Relaxed structures from a DFT study of interstitial Si at the Si core of the basal 90° Shockley partial in SiC (P63mc)

They can include metastable forms and reference structures, such as a clean host or a free molecule. Learned potentials proposed many of the starting structures, and made any amorphous part.

The defect in the dipole's cell (C448Si449, charge -2), relaxed in r2SCAN:
897
Lattice="19.5527 -20.1928 -1.5565 17.7566 20.1928 1.5522 0 0 12.3107" pbc="T T T"
Si 8.97 -2.387 -0.186
C 8.885 -5.503 -0.065
Si 26.566 -4.722 -0.065
C 26.452 -2.87 -0.107
C 17.612 -17.954 0.004
Si 19.391 -17.338 0.002
C 19.473 -15.445 -0.004
Si 15.965 -14.772 -0.001
Si 21.255 -14.825 -0.009
C 15.986 -12.885 -0.007
C 21.291 -12.925 -0.014
Si 14.217 -12.259 -0.008
Si 19.52 -12.286 -0.011
Si 24.855 -12.319 -0.024
C 14.209 -10.387 -0.013
C 19.52 -10.397 -0.014
C 24.861 -10.414 -0.022
Si 12.43 -9.784 -0.017
Si 17.743 -9.761 -0.012
Si 23.075 -9.773 -0.017
Si 28.431 -9.77 -0.027
C 12.408 -7.91 -0.022
C 17.713 -7.871 -0.013
C 23.054 -7.875 -0.017
C 28.435 -7.85 -0.028
Si 8.879 -7.353 -0.039
Si 14.167 -7.278 -0.014
Si 19.482 -7.244 -0.013
Si 24.834 -7.24 -0.02
Si 30.226 -7.21 -0.03
C 14.123 -5.401 -0.011
C 19.422 -5.356 -0.012
C 24.782 -5.357 -0.024
C 30.25 -5.305 -0.037
Si 10.639 -4.886 -0.021
Si 5.404 -4.815 -0.023
Si 15.868 -4.746 -0.009
Si 21.188 -4.715 -0.016
Si 32.067 -4.681 -0.012
C 10.648 -3.055 -0.01
C 5.489 -2.929 -0.019
C 15.765 -2.855 -0.001
C 21.065 -2.823 -0.016
C 32.147 -2.782 -0.003
Si 13.983 -2.252 0.001
Si 3.788 -2.241 0.013
Si 19.255 -2.202 -0.007
Si 24.63 -2.169 -0.028
Si 30.347 -2.095 0.012
C 13.779 -0.365 0.026
C 19.034 -0.318 0.002
C 24.326 -0.276 -0.022
C 36.023 -0.299 0.012
C 4.061 -0.349 0.077
C 30.782 -0.214 0.107
Si 5.935 0.24 0.125
Si 11.989 0.229 0.069
Si 32.562 0.372 0.054
Si 9.404 0.203 1.202
Si 27.211 -0.236 1.313
C 8.068 -3.029 1.362
Si 27.435 -2.377 1.444
C 8.971 2.093 1.413
C 20.253 -17.978 1.545
Si 16.77 -17.298 1.543
C 22.132 -15.469 1.533
C 16.837 -15.409 1.538
Si 23.928 -14.856 1.522
Si 18.606 -14.798 1.534
C 13.337 -12.858 1.531
C 18.636 -12.904 1.529
C 23.958 -12.948 1.518
Si 16.869 -12.269 1.53
Si 22.182 -12.303 1.525
C 11.551 -10.4 1.523
C 16.863 -10.388 1.527
C 22.186 -10.408 1.524
C 27.538 -10.422 1.513
Si 9.772 -9.805 1.516
Si 15.086 -9.767 1.527
Si 20.406 -9.766 1.526
Si 25.756 -9.771 1.517
C 9.762 -7.939 1.506
C 15.059 -7.885 1.524
C 20.379 -7.869 1.526
C 25.748 -7.862 1.518
Si 11.526 -7.322 1.522
Si 16.82 -7.253 1.527
Si 22.155 -7.239 1.523
Si 27.534 -7.207 1.514
C 6.252 -5.457 1.514
C 11.503 -5.46 1.527
C 16.763 -5.369 1.529
C 22.099 -5.348 1.523
C 27.519 -5.3 1.506
Si 8.025 -4.878 1.455
Si 13.236 -4.784 1.527
Si 18.518 -4.727 1.528
Si 23.877 -4.706 1.518
Si 29.358 -4.666 1.507
C 2.887 -2.873 1.543
C 13.161 -2.894 1.539
C 18.4 -2.835 1.532
C 23.757 -2.809 1.515
C 29.351 -2.79 1.481
Si 6.369 -2.36 1.527
Si 11.391 -2.31 1.524
Si 16.603 -2.216 1.54
Si 21.929 -2.188 1.524
C 21.688 -0.304 1.526
Si 19.894 0.32 1.533
Si 25.082 0.455 1.542
C 14.382 2.179 1.547
C 19.73 2.216 1.536
C 24.961 2.323 1.536
Si 5.189 2.793 1.546
Si 10.755 2.757 1.513
Si 16.156 2.821 1.542
Si 21.484 2.851 1.533
Si 26.731 2.89 1.548
C 5.256 4.692 1.535
C 10.691 4.658 1.527
C 16.069 4.713 1.538
C 21.403 4.741 1.535
C 26.693 4.795 1.544
Si 7.062 5.303 1.506
Si 12.473 5.316 1.535
Si 17.842 5.353 1.537
Si 23.159 5.388 1.535
Si 28.438 5.463 1.549
C 7.081 7.221 1.521
C 12.446 7.226 1.535
C 17.798 7.25 1.537
C 23.121 7.273 1.535
C 28.429 7.332 1.542
Si 10.657 7.853 1.532
Si 16.014 7.872 1.537
Si 21.346 7.88 1.536
Si 26.655 7.915 1.537
C 10.658 9.767 1.533
C 16.005 9.767 1.539
C 21.329 9.761 1.536
C 26.644 9.78 1.531
Si 14.226 10.409 1.538
Si 19.557 10.394 1.538
Si 24.867 10.38 1.533
C 24.863 12.25 1.531
C 14.244 12.315 1.541
C 19.569 12.285 1.541
Si 16.032 12.936 1.543
Si 21.344 12.896 1.539
C 16.087 14.828 1.549
C 21.385 14.778 1.542
Si 33.091 -2.158 1.564
C 11.152 -0.42 1.591
C 1.355 -0.317 1.561
C 16.381 -0.331 1.558
C 33.427 -0.266 1.569
Si 3.157 0.3 1.574
Si 14.566 0.285 1.582
Si 35.199 0.342 1.559
C 3.364 2.191 1.556
C 30.139 2.385 1.564
Si 31.908 2.94 1.565
C 31.956 4.822 1.554
Si 17.882 15.452 1.55
C 18 17.348 1.561
Si 16.245 17.999 1.566
Si 30.09 0.509 1.702
C 6.745 -0.525 1.76
C 28.639 -0.283 2.36
C 8.276 -0.529 2.471
Si 8.805 -2.359 2.905
Si 8.879 -7.34 3.041
C 8.874 -5.479 3.017
Si 10.613 -4.83 3.047
Si 24.638 -2.154 3.048
Si 30.172 -1.905 3.028
Si 7.946 2.717 2.971
C 7.96 4.637 3.024
C 17.608 -17.954 3.087
Si 19.388 -17.337 3.083
C 19.47 -15.444 3.075
Si 15.974 -14.76 3.076
Si 21.253 -14.824 3.071
C 15.991 -12.878 3.07
C 21.289 -12.924 3.065
Si 14.218 -12.263 3.071
Si 19.518 -12.286 3.069
Si 24.857 -12.32 3.055
C 14.21 -10.391 3.067
C 19.52 -10.396 3.067
C 24.863 -10.414 3.058
Si 12.433 -9.788 3.062
Si 17.742 -9.762 3.068
Si 23.079 -9.77 3.062
Si 28.431 -9.765 3.053
C 12.415 -7.92 3.056
C 17.713 -7.872 3.067
C 23.06 -7.867 3.062
C 28.435 -7.843 3.056
Si 14.169 -7.279 3.061
Si 19.482 -7.243 3.066
Si 24.842 -7.227 3.057
Si 30.224 -7.194 3.063
C 14.126 -5.402 3.062
C 19.422 -5.356 3.067
C 24.797 -5.336 3.057
C 30.241 -5.282 3.067
Si 5.404 -4.82 3.063
Si 15.867 -4.744 3.068
Si 21.189 -4.714 3.064
Si 26.582 -4.682 3.066
Si 32.053 -4.64 3.065
C 5.493 -2.942 3.073
C 10.57 -2.935 3.055
C 15.761 -2.852 3.075
C 21.067 -2.823 3.066
C 26.496 -2.794 3.058
C 32.11 -2.749 3.073
Si 3.782 -2.25 3.083
Si 13.974 -2.246 3.083
Si 19.257 -2.201 3.07
C 3.976 -0.352 3.117
C 13.692 -0.364 3.138
C 19.04 -0.317 3.071
C 24.301 -0.273 3.07
C 36.037 -0.297 3.106
Si 5.767 0.238 3.149
Si 0.522 0.321 3.11
Si 17.245 0.309 3.083
Si 22.517 0.336 3.073
Si 32.667 0.405 3.135
C 6.075 2.127 3.069
C 11.663 2.12 3.084
C 17.071 2.204 3.078
C 22.363 2.235 3.073
C 32.769 2.302 3.102
Si 2.5 2.829 3.1
Si 13.455 2.783 3.087
Si 18.832 2.838 3.074
Si 24.098 2.903 3.081
Si 29.321 3.034 3.111
C 13.379 4.682 3.076
C 18.744 4.728 3.074
C 24.043 4.785 3.077
C 29.323 4.886 3.091
Si 9.763 5.278 3.061
Si 15.16 5.336 3.077
Si 20.508 5.365 3.073
Si 25.8 5.426 3.071
Si 31.092 5.461 3.091
C 9.761 7.204 3.069
C 15.123 7.24 3.076
C 20.464 7.258 3.074
C 25.775 7.303 3.071
Si 7.98 7.857 3.063
Si 13.335 7.864 3.076
Si 18.685 7.876 3.075
Si 23.999 7.894 3.072
Si 29.315 7.928 3.081
C 13.331 9.769 3.077
C 18.671 9.764 3.077
C 23.984 9.766 3.072
Si 11.55 10.423 3.074
Si 16.896 10.402 3.077
Si 22.211 10.385 3.075
C 11.562 12.343 3.075
C 16.914 12.299 3.081
C 22.214 12.268 3.077
Si 18.694 12.918 3.081
Si 23.987 12.866 3.069
Si 13.356 12.966 3.081
C 18.748 14.808 3.086
C 13.397 14.862 3.086
Si 20.533 15.426 3.084
Si 15.206 15.478 3.089
C 15.32 17.373 3.1
Si 18.908 17.979 3.101
C 30.968 -0.137 3.192
Si 11.818 0.22 3.185
C 27.586 2.388 3.156
Si 28.034 0.637 3.713
Si 8.339 0.212 4.293
C 8.055 -3.008 4.495
C 8.8 2.079 4.502
C 20.248 -17.978 4.622
C 22.13 -15.468 4.608
C 16.824 -15.423 4.617
Si 23.926 -14.854 4.598
Si 18.597 -14.806 4.615
C 13.332 -12.869 4.61
C 18.631 -12.909 4.609
C 23.957 -12.946 4.595
Si 16.865 -12.273 4.611
Si 22.182 -12.301 4.603
C 11.551 -10.399 4.6
C 16.861 -10.39 4.608
C 22.188 -10.404 4.603
C 27.538 -10.42 4.59
Si 9.772 -9.805 4.591
Si 15.085 -9.767 4.605
Si 20.407 -9.764 4.605
Si 25.758 -9.764 4.596
C 9.762 -7.941 4.579
C 15.058 -7.884 4.603
C 20.383 -7.867 4.605
C 25.754 -7.848 4.597
Si 11.524 -7.319 4.586
Si 16.819 -7.253 4.605
Si 22.16 -7.233 4.601
Si 27.542 -7.19 4.598
C 6.253 -5.463 4.595
C 11.502 -5.455 4.58
C 16.762 -5.369 4.606
C 22.105 -5.341 4.602
C 27.528 -5.273 4.603
Si 8.016 -4.869 4.554
Si 13.242 -4.795 4.601
Si 18.517 -4.726 4.606
Si 23.884 -4.689 4.598
Si 29.326 -4.579 4.59
C 2.89 -2.867 4.625
C 13.175 -2.915 4.611
C 18.398 -2.835 4.608
C 23.774 -2.797 4.598
C 29.294 -2.602 4.612
Si 11.41 -2.363 4.625
Si 6.373 -2.301 4.609
Si 16.605 -2.216 4.613
Si 21.935 -2.179 4.607
Si 33.097 -2.155 4.596
Si 27.358 -2.068 4.595
C 16.395 -0.33 4.62
C 21.663 -0.3 4.603
Si 14.592 0.288 4.637
Si 19.881 0.322 4.611
Si 25.093 0.373 4.633
C 3.379 2.186 4.642
C 14.398 2.181 4.619
C 19.721 2.218 4.613
C 24.969 2.284 4.617
Si 10.686 2.684 4.597
Si 5.21 2.778 4.631
Si 16.164 2.824 4.617
Si 21.474 2.853 4.612
Si 26.679 3.005 4.637
Si 31.945 2.976 4.64
C 10.659 4.618 4.607
C 5.264 4.682 4.616
C 16.074 4.715 4.614
C 21.398 4.745 4.61
C 31.973 4.847 4.63
C 26.667 4.863 4.627
Si 7.069 5.29 4.586
Si 12.456 5.297 4.612
Si 17.845 5.355 4.613
Si 23.151 5.405 4.608
Si 28.435 5.467 4.631
C 7.084 7.214 4.599
C 12.438 7.216 4.613
C 17.8 7.251 4.614
C 23.117 7.286 4.609
C 28.43 7.335 4.622
Si 10.655 7.855 4.609
Si 16.015 7.873 4.614
Si 21.343 7.884 4.612
Si 26.652 7.916 4.611
C 10.657 9.769 4.611
C 16.005 9.768 4.616
C 21.326 9.764 4.614
C 26.642 9.779 4.606
Si 14.227 10.411 4.615
Si 19.556 10.395 4.616
Si 24.867 10.383 4.61
C 14.245 12.317 4.617
C 19.567 12.286 4.619
C 24.863 12.255 4.607
Si 16.033 12.937 4.619
Si 21.342 12.896 4.617
C 16.088 14.829 4.624
C 21.384 14.777 4.62
Si 17.883 15.453 4.627
C 18.004 17.349 4.638
Si 16.249 17.999 4.64
C 6.595 -0.405 4.69
C 1.371 -0.318 4.66
C 26.841 -0.259 4.709
C 33.439 -0.268 4.678
Si 3.186 0.295 4.677
Si 35.202 0.342 4.656
Si 30.086 0.604 4.654
C 30.207 2.466 4.653
C 11.021 -0.533 4.836
C 9.48 -0.555 5.513
Si 8.97 -2.387 5.97
Si 21.252 -14.827 6.148
C 15.977 -12.897 6.147
C 21.288 -12.926 6.143
Si 14.211 -12.266 6.148
Si 19.517 -12.288 6.146
Si 24.855 -12.316 6.132
C 14.206 -10.392 6.143
C 19.52 -10.398 6.144
C 24.863 -10.41 6.135
Si 12.43 -9.783 6.139
Si 17.742 -9.762 6.145
Si 23.082 -9.763 6.139
Si 28.432 -9.766 6.129
C 12.408 -7.909 6.134
C 17.714 -7.871 6.144
C 23.067 -7.857 6.139
C 28.44 -7.846 6.13
Si 8.879 -7.354 6.116
Si 14.167 -7.277 6.141
Si 19.483 -7.242 6.143
Si 24.852 -7.209 6.135
Si 30.227 -7.196 6.125
C 8.885 -5.503 6.09
C 14.123 -5.401 6.144
C 19.422 -5.355 6.144
C 24.815 -5.308 6.138
C 30.25 -5.281 6.12
Si 10.639 -4.886 6.134
Si 5.404 -4.815 6.133
Si 15.867 -4.745 6.146
Si 21.188 -4.712 6.141
Si 32.07 -4.674 6.135
Si 26.605 -4.626 6.149
C 10.648 -3.055 6.145
C 5.489 -2.928 6.137
C 21.06 -2.822 6.14
C 32.159 -2.774 6.142
Si 19.252 -2.2 6.147
Si 30.372 -2.082 6.129
C 11.691 2.121 6.14
C 22.35 2.237 6.147
Si 7.958 2.72 6.09
Si 24.075 2.924 6.14
C 7.964 4.641 6.123
C 24.03 4.806 6.14
Si 9.764 5.282 6.141
C 9.762 7.207 6.146
Si 7.98 7.859 6.14
C 23.98 9.772 6.149
Si 11.552 10.42 6.15
Si 23.987 12.864 6.149
C 17.597 -17.96 6.164
Si 19.383 -17.343 6.161
C 19.467 -15.449 6.153
Si 15.949 -14.789 6.152
C 15.765 -2.854 6.153
C 26.537 -2.706 6.176
Si 13.984 -2.252 6.156
Si 3.788 -2.241 6.169
Si 24.62 -2.123 6.158
C 13.78 -0.364 6.181
C 4.062 -0.349 6.235
C 19.027 -0.315 6.152
C 24.239 -0.284 6.16
C 36.029 -0.299 6.194
C 30.752 -0.205 6.202
Si 11.989 0.229 6.224
Si 0.51 0.322 6.192
Si 17.23 0.31 6.163
Si 22.502 0.33 6.154
Si 32.549 0.377 6.183
C 6.107 2.136 6.186
C 17.065 2.204 6.158
C 32.736 2.273 6.181
C 27.539 2.403 6.166
Si 2.496 2.831 6.176
Si 13.468 2.795 6.15
Si 18.828 2.838 6.154
Si 34.506 2.876 6.177
Si 29.288 2.987 6.174
C 13.385 4.689 6.151
C 18.743 4.728 6.152
C 29.308 4.859 6.173
Si 15.164 5.34 6.152
Si 20.507 5.366 6.151
Si 31.078 5.445 6.166
Si 25.782 5.461 6.154
C 15.125 7.241 6.153
C 20.464 7.259 6.152
C 25.768 7.327 6.152
Si 13.336 7.863 6.15
Si 18.685 7.876 6.153
Si 23.993 7.903 6.15
Si 29.315 7.93 6.16
C 13.332 9.768 6.151
C 18.67 9.765 6.155
Si 16.896 10.402 6.155
Si 22.208 10.388 6.153
C 11.568 12.336 6.15
C 16.914 12.3 6.158
C 22.213 12.269 6.154
Si 18.694 12.919 6.159
Si 13.358 12.967 6.153
C 18.748 14.809 6.164
C 13.401 14.865 6.154
Si 20.533 15.429 6.163
Si 15.209 15.478 6.162
C 15.324 17.372 6.172
Si 18.91 17.98 6.182
Si 5.935 0.24 6.281
Si 27.143 0.57 6.34
Si 9.405 0.203 7.357
C 8.069 -3.029 7.517
Si 8.025 -4.878 7.61
C 8.972 2.093 7.568
C 20.246 -17.981 7.701
C 22.13 -15.471 7.688
C 16.817 -15.428 7.691
Si 23.927 -14.856 7.677
Si 18.592 -14.808 7.688
C 13.331 -12.874 7.686
C 18.628 -12.912 7.684
C 23.957 -12.947 7.673
Si 16.862 -12.277 7.684
Si 22.182 -12.301 7.679
C 11.551 -10.399 7.679
C 16.86 -10.393 7.681
C 22.189 -10.403 7.678
C 27.538 -10.421 7.667
Si 9.772 -9.805 7.673
Si 15.085 -9.769 7.681
Si 20.407 -9.765 7.681
Si 25.759 -9.763 7.672
C 9.761 -7.939 7.663
C 15.058 -7.887 7.679
C 20.382 -7.868 7.681
C 25.756 -7.847 7.673
Si 11.526 -7.322 7.678
Si 16.819 -7.253 7.682
Si 22.159 -7.233 7.678
Si 27.545 -7.196 7.668
C 6.252 -5.457 7.669
C 11.503 -5.461 7.682
C 16.762 -5.369 7.684
C 22.101 -5.344 7.678
C 27.548 -5.285 7.665
Si 13.236 -4.784 7.682
Si 18.517 -4.726 7.683
Si 23.877 -4.689 7.673
Si 29.372 -4.647 7.673
C 2.886 -2.873 7.7
C 13.162 -2.893 7.695
C 18.397 -2.834 7.687
C 23.742 -2.808 7.671
C 29.441 -2.75 7.682
Si 6.37 -2.361 7.682
Si 11.392 -2.31 7.68
Si 16.602 -2.215 7.695
Si 21.922 -2.178 7.679
Si 33.099 -2.163 7.697
Si 27.634 -2.097 7.66
C 11.153 -0.42 7.746
C 1.358 -0.319 7.724
C 16.382 -0.329 7.714
C 21.644 -0.301 7.681
C 33.353 -0.271 7.737
C 28.163 -0.245 7.656
Si 3.159 0.299 7.732
Si 14.567 0.286 7.737
Si 19.875 0.323 7.69
Si 35.162 0.34 7.725
Si 29.898 0.414 7.726
Si 25.172 0.546 7.655
C 3.365 2.19 7.714
C 14.382 2.179 7.703
C 19.721 2.219 7.692
C 30.098 2.305 7.712
C 24.921 2.407 7.684
Si 5.19 2.792 7.703
Si 10.756 2.757 7.668
Si 16.157 2.821 7.698
Si 21.475 2.854 7.689
Si 31.869 2.902 7.711
Si 26.662 3.036 7.691
C 5.257 4.691 7.691
C 10.692 4.658 7.682
C 16.07 4.713 7.693
C 21.398 4.745 7.69
C 31.933 4.793 7.706
C 26.668 4.887 7.694
Si 7.062 5.304 7.661
Si 12.473 5.317 7.69
Si 17.843 5.354 7.692
Si 23.151 5.399 7.69
Si 28.435 5.472 7.705
C 7.08 7.222 7.676
C 12.446 7.226 7.69
C 17.799 7.251 7.692
C 23.118 7.284 7.691
C 28.431 7.339 7.699
Si 10.657 7.854 7.687
Si 16.015 7.872 7.693
Si 21.343 7.883 7.691
Si 26.652 7.923 7.692
C 10.659 9.769 7.688
C 16.005 9.768 7.694
C 21.326 9.764 7.692
C 26.643 9.785 7.686
Si 14.226 10.41 7.692
Si 19.556 10.395 7.694
Si 24.865 10.383 7.688
C 14.244 12.317 7.693
C 19.568 12.287 7.697
C 24.862 12.251 7.686
Si 16.032 12.937 7.697
Si 21.342 12.897 7.694
C 16.086 14.83 7.702
C 21.385 14.779 7.697
Si 17.882 15.452 7.704
C 17.999 17.348 7.716
Si 16.244 17.999 7.715
C 6.747 -0.526 7.916
C 8.277 -0.529 8.627
Si 27.145 0.574 8.962
C 26.54 -2.721 9.135
Si 8.805 -2.359 9.06
Si 7.947 2.717 9.127
C 17.59 -17.959 9.236
Si 19.377 -17.341 9.235
C 19.464 -15.448 9.228
Si 15.963 -14.774 9.231
Si 21.249 -14.826 9.223
C 15.986 -12.888 9.226
C 21.286 -12.926 9.218
Si 14.216 -12.266 9.223
Si 19.516 -12.289 9.221
Si 24.857 -12.32 9.208
C 14.209 -10.393 9.22
C 19.519 -10.398 9.219
C 24.864 -10.413 9.21
Si 12.433 -9.789 9.217
Si 17.741 -9.764 9.22
Si 23.082 -9.765 9.216
Si 28.433 -9.771 9.205
C 12.415 -7.92 9.212
C 17.712 -7.873 9.22
C 23.066 -7.859 9.216
C 28.441 -7.854 9.204
Si 8.879 -7.34 9.197
Si 14.169 -7.279 9.216
Si 19.481 -7.243 9.219
Si 24.85 -7.213 9.212
Si 30.228 -7.205 9.217
C 8.874 -5.479 9.173
C 14.125 -5.402 9.217
C 19.42 -5.356 9.22
C 24.814 -5.312 9.208
C 30.251 -5.29 9.226
Si 5.404 -4.821 9.219
Si 10.613 -4.83 9.203
Si 15.867 -4.743 9.223
Si 21.186 -4.713 9.217
Si 32.069 -4.681 9.226
Si 26.605 -4.638 9.181
C 5.494 -2.943 9.229
C 10.571 -2.935 9.21
C 15.761 -2.851 9.231
C 21.057 -2.823 9.218
C 32.154 -2.779 9.242
Si 3.783 -2.251 9.239
Si 13.974 -2.246 9.239
Si 19.253 -2.2 9.226
Si 24.617 -2.124 9.181
Si 30.36 -2.098 9.249
C 19.036 -0.315 9.234
C 24.241 -0.28 9.175
Si 17.243 0.31 9.243
Si 22.503 0.331 9.206
C 6.076 2.127 9.225
C 11.664 2.12 9.239
C 17.07 2.205 9.236
C 22.351 2.237 9.229
C 27.54 2.398 9.215
Si 13.456 2.783 9.242
Si 18.831 2.839 9.232
Si 24.078 2.921 9.232
Si 34.493 2.872 9.248
Si 29.286 2.969 9.247
C 7.96 4.637 9.179
C 13.38 4.681 9.232
C 18.744 4.729 9.231
C 24.031 4.803 9.24
C 29.309 4.845 9.241
Si 9.763 5.278 9.216
Si 15.161 5.336 9.233
Si 20.509 5.366 9.231
Si 31.076 5.439 9.245
Si 25.781 5.461 9.232
C 9.761 7.204 9.224
C 15.124 7.24 9.232
C 20.465 7.259 9.231
C 25.767 7.327 9.231
Si 7.98 7.857 9.218
Si 13.335 7.864 9.231
Si 18.686 7.876 9.231
Si 23.992 7.903 9.231
Si 29.315 7.929 9.236
C 13.332 9.769 9.231
C 18.67 9.765 9.232
C 23.98 9.772 9.229
Si 11.551 10.422 9.227
Si 16.896 10.402 9.233
Si 22.208 10.388 9.231
C 11.565 12.344 9.228
C 16.914 12.3 9.235
C 22.213 12.27 9.232
Si 18.694 12.919 9.237
Si 23.986 12.866 9.225
Si 13.359 12.962 9.232
C 18.748 14.809 9.242
C 13.401 14.861 9.237
Si 20.533 15.426 9.24
Si 15.21 15.476 9.242
C 3.979 -0.353 9.273
C 13.693 -0.364 9.294
C 36.016 -0.3 9.259
C 30.673 -0.209 9.309
Si 5.769 0.237 9.305
Si 11.819 0.22 9.341
Si 0.512 0.32 9.265
Si 32.502 0.376 9.275
C 32.717 2.266 9.252
Si 2.497 2.827 9.255
C 15.319 17.374 9.254
Si 18.907 17.979 9.257
Si 8.34 0.212 10.448
C 26.839 -0.28 10.546
C 23.957 -12.947 10.748
C 27.538 -10.423 10.744
Si 9.773 -9.807 10.748
Si 25.757 -9.769 10.748
C 9.763 -7.942 10.735
C 25.752 -7.856 10.749
Si 11.525 -7.319 10.742
Si 27.542 -7.207 10.737
C 11.502 -5.455 10.735
C 27.53 -5.3 10.723
Si 8.016 -4.869 10.709
Si 23.88 -4.694 10.747
C 8.055 -3.008 10.65
C 23.762 -2.799 10.738
Si 21.931 -2.181 10.749
Si 27.339 -2.096 10.715
Si 25.092 0.364 10.701
C 8.8 2.079 10.657
Si 26.68 3.007 10.74
Si 7.069 5.29 10.74
C 20.246 -17.978 10.771
C 22.129 -15.468 10.761
C 16.824 -15.422 10.771
Si 23.926 -14.855 10.751
Si 18.598 -14.805 10.768
C 13.337 -12.863 10.765
C 18.632 -12.909 10.763
Si 16.866 -12.272 10.763
Si 22.181 -12.302 10.754
C 11.551 -10.402 10.756
C 16.862 -10.39 10.76
C 22.187 -10.407 10.753
Si 15.086 -9.767 10.758
Si 20.406 -9.765 10.757
C 15.058 -7.884 10.757
C 20.381 -7.868 10.757
Si 16.819 -7.253 10.759
Si 22.157 -7.236 10.755
C 6.253 -5.464 10.751
C 16.762 -5.369 10.761
C 22.102 -5.344 10.753
Si 13.242 -4.795 10.757
Si 18.517 -4.727 10.761
Si 29.323 -4.612 10.756
C 2.889 -2.867 10.779
C 13.175 -2.915 10.767
C 18.398 -2.836 10.765
C 29.313 -2.632 10.76
Si 11.41 -2.363 10.78
Si 6.374 -2.301 10.764
Si 16.604 -2.216 10.77
Si 33.105 -2.165 10.784
C 6.596 -0.406 10.845
C 1.371 -0.319 10.809
C 16.395 -0.33 10.779
C 21.671 -0.301 10.764
C 33.359 -0.271 10.801
Si 3.186 0.294 10.83
Si 14.592 0.287 10.794
Si 19.886 0.322 10.773
Si 35.16 0.341 10.793
C 3.379 2.185 10.795
C 14.398 2.181 10.776
C 19.723 2.217 10.772
C 24.974 2.278 10.754
C 30.173 2.406 10.792
Si 10.686 2.684 10.752
Si 5.209 2.778 10.785
Si 16.164 2.824 10.774
Si 21.477 2.852 10.767
Si 31.915 2.948 10.793
C 10.659 4.618 10.762
C 5.264 4.681 10.77
C 16.074 4.714 10.771
C 21.4 4.744 10.771
C 31.958 4.824 10.786
C 26.666 4.863 10.761
Si 12.457 5.296 10.767
Si 17.845 5.354 10.77
Si 23.153 5.403 10.773
Si 28.436 5.46 10.776
C 7.083 7.214 10.754
C 12.439 7.215 10.767
C 17.8 7.251 10.77
C 23.118 7.284 10.772
C 28.431 7.331 10.773
Si 10.656 7.853 10.763
Si 16.016 7.872 10.77
Si 21.343 7.883 10.771
Si 26.653 7.913 10.772
C 10.659 9.766 10.764
C 16.006 9.767 10.771
C 21.326 9.764 10.77
C 26.643 9.777 10.765
Si 14.227 10.41 10.77
Si 19.556 10.395 10.772
Si 24.867 10.382 10.766
C 14.246 12.316 10.771
C 19.567 12.286 10.774
C 24.864 12.255 10.763
Si 16.034 12.936 10.775
Si 21.342 12.895 10.773
C 16.088 14.83 10.78
C 21.384 14.777 10.776
Si 17.883 15.453 10.782
C 18 17.35 10.794
Si 16.244 17.999 10.797
Si 29.992 0.551 10.907
C 11.021 -0.534 10.991
C 9.48 -0.556 11.669
Si 27.864 0.618 11.73
C 27.578 2.421 12.239
Si 7.957 2.72 12.245
Si 0.507 0.322 12.333
Si 17.233 0.309 12.322
Si 22.529 0.334 12.293
C 6.106 2.136 12.341
C 11.69 2.121 12.295
C 17.068 2.203 12.316
C 22.368 2.233 12.303
C 32.734 2.273 12.336
Si 2.495 2.831 12.327
Si 13.467 2.795 12.306
Si 18.83 2.837 12.311
Si 24.104 2.898 12.297
Si 34.505 2.877 12.332
Si 29.317 3.025 12.321
C 7.964 4.64 12.278
C 13.384 4.688 12.307
C 18.743 4.727 12.31
C 24.045 4.781 12.304
C 29.323 4.879 12.323
Si 9.764 5.281 12.296
Si 15.164 5.339 12.307
Si 20.508 5.365 12.308
Si 25.801 5.422 12.319
Si 31.089 5.456 12.324
C 9.762 7.206 12.301
C 15.125 7.241 12.308
C 20.464 7.257 12.309
C 25.776 7.301 12.314
Si 7.98 7.857 12.295
Si 13.336 7.862 12.306
Si 18.685 7.876 12.309
Si 24 7.893 12.309
Si 29.315 7.925 12.313
C 13.333 9.766 12.307
C 18.67 9.764 12.31
C 23.984 9.765 12.306
Si 11.553 10.414 12.304
Si 16.896 10.401 12.311
Si 22.211 10.385 12.308
C 11.57 12.327 12.305
C 16.914 12.3 12.314
C 22.214 12.267 12.31
Si 18.694 12.919 12.314
Si 23.987 12.863 12.304
Si 13.36 12.957 12.312
C 18.748 14.809 12.32
C 13.406 14.855 12.316
Si 20.533 15.428 12.318
Si 15.212 15.473 12.322
C 15.322 17.371 12.334
Si 18.909 17.979 12.337
